Relaxed surfaces of CuPAl2N4 (Pmn21)

Miller indices refer to the conventional cell with roughly a = 6.2 Å, b = 5.3 Å, c = 4.9 Å. A slab's termination, or an adsorbate's site, needn't be the most stable one. Unless it was free, the lattice is the bulk crystal's, which may come from another functional.

A (110) slab (12 Al, 6 Cu, 24 N and 6 P atoms), relaxed in r2SCAN:
48
Lattice="4.997 0 0 0 8.0936 0 0 0 25.3892" pbc="T T F"
Cu 2.187 7.115 7.116
N 0.421 7.739 7.197
N 3.229 5.603 7.55
Al 4.955 6.057 7.675
N 0.649 2.13 8.225
P 0.049 0.614 8.411
Al 2.439 2.172 8.393
N 3.402 0.677 8.593
N 0.909 4.971 8.829
P 2.56 5.095 8.92
N 3.174 3.589 9.245
Al 0.041 3.432 9.406
N 0.664 0.071 9.893
Al 2.539 7.892 10.011
N 2.932 6.066 10.234
Cu 4.983 6.245 10.379
Cu 2.483 2.704 11.058
N 0.436 2.85 11.183
Al 0.037 1 11.399
N 3.151 0.774 11.532
Al 2.523 5.506 11.987
N 0.639 5.37 12.18
P 0.028 3.858 12.425
N 3.379 3.936 12.539
N 0.88 0.163 12.85
P 2.526 0.241 12.964
N 3.138 6.822 13.209
Al 0.024 6.687 13.403
N 0.653 3.325 13.857
Al 2.535 3.099 13.99
N 2.935 1.249 14.206
Cu 4.982 1.395 14.331
Cu 2.484 5.948 15.01
N 0.434 6.127 15.156
Al 0.04 4.3 15.378
N 3.162 4.028 15.496
Al 2.54 0.667 15.983
N 0.676 0.51 16.144
P 0.061 7.098 16.469
N 3.408 7.222 16.56
N 0.904 3.422 16.796
Al 4.937 1.927 16.996
P 2.548 3.485 16.978
N 3.147 1.969 17.164
Al 2.457 6.135 17.715
N 0.731 6.589 17.839
N 2.92 4.454 18.192
Cu 4.685 5.078 18.273

A (230) slab (28 Al, 14 Cu, 56 N and 14 P atoms), relaxed in r2SCAN:
112
Lattice="4.997 0 0 0 21.3941 0 0 0 26.1563" pbc="T T F"
Cu 2.2 20.447 7.034
N 3.257 18.898 7.175
N 0.444 21.071 7.237
Al 4.98 19.32 7.338
N 0.939 18.012 8.247
P 2.607 18.057 8.39
Cu 2.173 7.091 8.492
N 3.199 16.564 8.502
P 0.061 0.417 8.598
N 0.662 1.946 8.699
N 3.231 5.54 8.656
N 0.414 7.71 8.688
N 3.416 0.46 8.789
Al 2.453 1.964 8.868
Al 4.959 5.958 8.868
Al 4.931 16.652 8.889
Cu 2.326 15.276 9.657
N 0.913 4.661 9.789
N 3.184 3.23 9.941
P 2.565 4.768 9.901
N 2.929 18.88 9.883
Al 2.549 20.712 10.005
N 0.67 21.01 9.964
Al 0.052 3.033 10.081
P 0.043 8.446 10.057
Cu 4.975 19.052 10.086
N 0.63 9.983 10.166
N 3.132 13.56 10.225
N 3.397 8.486 10.254
Al 2.422 9.984 10.338
N 0.45 15.612 10.324
Al 4.863 13.893 10.481
N 2.938 5.49 11.371
N 0.669 7.637 11.402
N 0.86 12.652 11.366
Cu 4.991 5.636 11.547
Al 2.541 7.328 11.464
N 3.131 11.221 11.467
P 2.513 12.768 11.463
Al 2.56 18.055 11.527
Al 0.045 0.288 11.606
Cu 2.494 2.02 11.578
Al 0.004 11.006 11.593
N 3.157 0.035 11.689
N 0.446 2.148 11.734
P 0.039 16.395 11.748
N 0.678 17.903 11.726
N 3.425 16.452 11.889
N 2.898 13.464 12.938
N 0.888 20.613 12.899
Al 2.533 4.607 12.99
N 0.677 15.564 13.019
N 3.149 19.133 12.99
P 2.537 20.665 13.015
P 0.038 2.915 13.141
N 3.175 8.016 13.137
Al 0.06 8.245 13.07
Cu 2.456 9.994 13.06
Cu 4.955 13.587 13.096
Al 2.558 15.336 13.087
N 0.651 4.447 13.166
N 0.399 10.117 13.219
Al 0.035 18.974 13.166
N 3.387 2.968 13.258
N 0.927 7.128 14.267
N 2.944 0.039 14.423
N 3.177 5.678 14.43
P 2.537 7.185 14.408
N 0.659 2.151 14.467
Cu 4.993 0.167 14.578
Al 2.544 1.899 14.551
Al 0.062 5.526 14.629
Al 2.502 12.574 14.563
Cu 2.493 17.944 14.609
P 0.014 10.813 14.693
N 0.633 12.36 14.689
Al 0.043 16.253 14.692
N 3.359 10.928 14.79
N 3.167 15.944 14.755
N 0.439 18.09 14.786
Al 2.364 9.687 15.675
N 2.949 7.969 15.832
Al 4.92 13.597 15.819
N 0.634 10.021 15.932
N 0.899 15.095 15.903
N 3.129 13.598 15.99
Cu 2.476 4.529 16.07
P 2.542 15.135 16.1
Al 2.551 20.548 16.075
N 3.168 2.57 16.192
Al 0.05 2.868 16.151
N 0.686 20.35 16.215
N 0.431 4.701 16.273
P 0.066 18.813 16.255
N 3.411 18.919 16.368
Cu 4.824 8.305 16.499
Al 4.951 0.223 17.289
Al 2.433 6.928 17.267
Al 2.46 17.622 17.289
N 0.918 1.727 17.367
N 3.161 0.241 17.457
N 2.913 15.871 17.468
N 0.732 18.041 17.5
P 2.56 1.77 17.558
N 0.7 7.017 17.654
Cu 4.672 16.489 17.664
P 0.109 5.523 17.767
N 3.438 5.568 17.909
Al 2.482 4.261 18.818
N 2.943 2.509 18.92
N 0.759 4.682 18.982
Cu 4.698 3.134 19.122

A (010) slab (8 Al, 4 Cu, 16 N and 4 P atoms), relaxed in r2SCAN:
32
Lattice="4.997 0 0 0 6.2559 0 0 0 22.6881" pbc="T T F"
N 3.159 1.773 7.083
N 3.159 4.483 7.083
Cu 2.375 0 7.394
Al 4.893 1.606 7.437
Al 4.893 4.65 7.437
N 0.895 3.128 7.567
P 2.564 3.128 7.714
N 0.454 0 8.143
N 2.904 3.128 9.411
Cu 4.951 3.128 9.649
P 0.043 0 9.771
N 3.428 0 9.933
Al 2.562 1.569 10.403
Al 2.562 4.687 10.403
N 0.681 1.335 10.484
N 0.681 4.921 10.484
N 3.18 1.793 12.204
N 3.18 4.463 12.204
Al 0.063 1.559 12.285
Al 0.063 4.697 12.285
N 0.93 3.128 12.756
P 2.541 3.128 12.917
Cu 2.452 0 13.039
N 0.405 0 13.277
N 2.953 3.128 14.545
P 0.065 0 14.975
N 3.393 0 15.121
Al 2.395 1.522 15.251
Cu 4.874 3.128 15.294
Al 2.395 4.734 15.251
N 0.661 1.355 15.605
N 0.661 4.9 15.605

A (120) slab (20 Al, 10 Cu, 40 N and 10 P atoms), relaxed in r2SCAN:
80
Lattice="4.997 0 0 0 13.5246 0 0 0 26.7022" pbc="T T F"
N 3.242 3.413 7.063
Cu 2.18 4.963 7.104
Al 4.965 3.811 7.285
N 0.429 5.567 7.387
N 0.926 2.403 8.031
N 3.187 0.938 8.118
P 2.595 2.434 8.174
Al 4.922 0.965 8.499
P 0.046 6.146 8.823
N 3.402 6.174 9.022
N 0.645 7.657 9.105
Cu 2.346 13.021 9.114
Al 2.435 7.654 9.281
N 3.153 11.266 9.51
N 2.922 3.086 9.749
Al 4.886 11.556 9.812
N 0.455 13.297 9.803
Cu 4.968 3.227 9.967
Al 2.536 4.889 10.086
N 0.657 5.193 10.085
N 3.161 8.797 10.493
N 0.887 10.215 10.53
Al 0.027 8.557 10.612
P 2.535 10.329 10.646
P 0.049 0.395 11.303
Al 2.56 2.068 11.28
N 3.436 0.443 11.463
N 0.68 1.9 11.455
N 3.142 5.404 11.845
Al 0.031 5.66 11.794
Cu 2.48 7.389 11.973
N 0.43 7.493 12.145
N 2.916 10.872 12.187
Cu 4.962 10.958 12.379
Al 2.57 12.708 12.501
N 0.695 12.951 12.462
N 3.139 2.971 12.864
Al 0.025 2.783 13.01
N 0.874 4.446 12.951
P 2.523 4.489 13.069
P 0.024 8.092 13.633
Al 2.524 9.798 13.693
N 3.373 8.134 13.751
N 0.641 9.61 13.838
N 3.194 13.154 14.24
Al 0.071 13.398 14.201
Cu 2.464 1.623 14.323
N 0.417 1.709 14.515
N 2.929 5.088 14.558
Cu 4.978 5.192 14.729
Al 2.53 6.921 14.908
N 0.644 7.176 14.858
N 3.178 10.681 15.247
N 0.937 12.138 15.24
Al 0.061 10.512 15.423
P 2.547 12.186 15.4
P 0.037 2.252 16.056
Al 2.526 4.024 16.09
N 3.385 2.365 16.172
N 0.663 3.784 16.209
N 3.156 7.388 16.617
Al 0.037 7.692 16.617
Cu 2.47 9.353 16.735
Al 2.387 1.024 16.89
N 2.954 12.809 16.899
N 0.423 9.495 16.953
N 0.654 1.314 17.193
Al 4.934 4.926 17.421
N 3.143 4.924 17.597
Cu 4.844 13.084 17.589
N 0.904 6.407 17.68
P 2.545 6.434 17.879
Al 2.424 11.615 18.203
P 0.097 10.147 18.528
N 0.689 11.643 18.584
N 3.424 10.178 18.671
N 2.927 7.014 19.315
Al 2.467 8.769 19.417
Cu 4.678 7.618 19.598
N 0.744 9.168 19.639
